Relaxed structures: Fm-3m Ag(111) on I-42m Ag2ZnSnS4(001)

17 cells of Ag(111) on 4 of Ag2ZnSnS4(001), with [2-31] along [110]; the film is strained by +1.5% and −4.5% in the plane and +1.5% along its normal. The learned potential PET-MAD placed the film on the substrate, for up to three pairs of terminations. DFT then relaxed up to 6 Å on each side of the interface, with the rest of the substrate held and the rest of the film rigid, and the same atoms of each slab alone.

The strained slab of Fm-3m Ag(111) alone (Ag85), relaxed in r2SCAN+rVV10:
85
Lattice="5.4507 5.4507 0 -10.9014 10.9014 0 0 0 23.04" pbc="T T F"
Ag -1.024 3.564 6.748
Ag 1.863 3.884 6.749
Ag -2.627 5.808 6.748
Ag 0.259 6.127 6.749
Ag 3.148 6.447 6.747
Ag -7.114 7.728 6.747
Ag -4.231 8.051 6.747
Ag -1.344 8.371 6.747
Ag 1.543 8.691 6.748
Ag -8.716 9.973 6.747
Ag -5.833 10.296 6.748
Ag -2.947 10.616 6.748
Ag -0.06 10.936 6.748
Ag -7.438 12.539 6.748
Ag -4.551 12.859 6.748
Ag -6.153 15.103 6.747
Ag 0.576 1.319 6.751
Ag -0.954 1.912 9.145
Ag 1.932 2.233 9.146
Ag -2.558 4.157 9.145
Ag 0.329 4.478 9.144
Ag 3.214 4.798 9.145
Ag -4.16 6.402 9.144
Ag -1.275 6.722 9.146
Ag 1.611 7.042 9.144
Ag -5.763 8.646 9.144
Ag -2.877 8.966 9.144
Ag 0.008 9.286 9.144
Ag -10.252 10.568 9.143
Ag -7.366 10.89 9.145
Ag -4.481 11.211 9.145
Ag -1.594 11.532 9.146
Ag -6.084 13.454 9.145
Ag -3.199 13.775 9.143
Ag -2.495 2.502 11.52
Ag 0.391 2.823 11.52
Ag -4.098 4.747 11.52
Ag -1.212 5.068 11.52
Ag 1.673 5.388 11.52
Ag 4.559 5.709 11.52
Ag -5.701 6.991 11.52
Ag -2.815 7.312 11.52
Ag 0.07 7.633 11.52
Ag -7.304 9.236 11.52
Ag -4.419 9.556 11.52
Ag -1.533 9.877 11.52
Ag -8.907 11.48 11.52
Ag -6.022 11.801 11.52
Ag -3.136 12.121 11.52
Ag -7.625 14.045 11.52
Ag -4.739 14.366 11.52
Ag 0.458 1.171 13.893
Ag -1.145 3.416 13.893
Ag 1.741 3.736 13.893
Ag -2.748 5.66 13.893
Ag 0.138 5.981 13.893
Ag 3.023 6.301 13.893
Ag -7.237 7.584 13.893
Ag -4.351 7.905 13.893
Ag -1.466 8.225 13.893
Ag 1.42 8.546 13.893
Ag -8.84 9.828 13.893
Ag -5.954 10.149 13.893
Ag -3.069 10.47 13.893
Ag -0.183 10.79 13.893
Ag -7.558 12.393 13.893
Ag -4.672 12.714 13.893
Ag -6.275 14.959 13.893
Ag -1.077 1.767 16.293
Ag 1.809 2.088 16.293
Ag -2.68 4.012 16.293
Ag 0.206 4.332 16.293
Ag 3.091 4.653 16.293
Ag -4.283 6.256 16.293
Ag -1.398 6.577 16.293
Ag 1.488 6.897 16.293
Ag -5.886 8.5 16.293
Ag -3.001 8.821 16.293
Ag -0.115 9.142 16.293
Ag -10.375 10.424 16.293
Ag -7.489 10.745 16.293
Ag -4.604 11.065 16.293
Ag -1.718 11.386 16.293
Ag -6.207 13.31 16.293
Ag -3.321 13.63 16.293
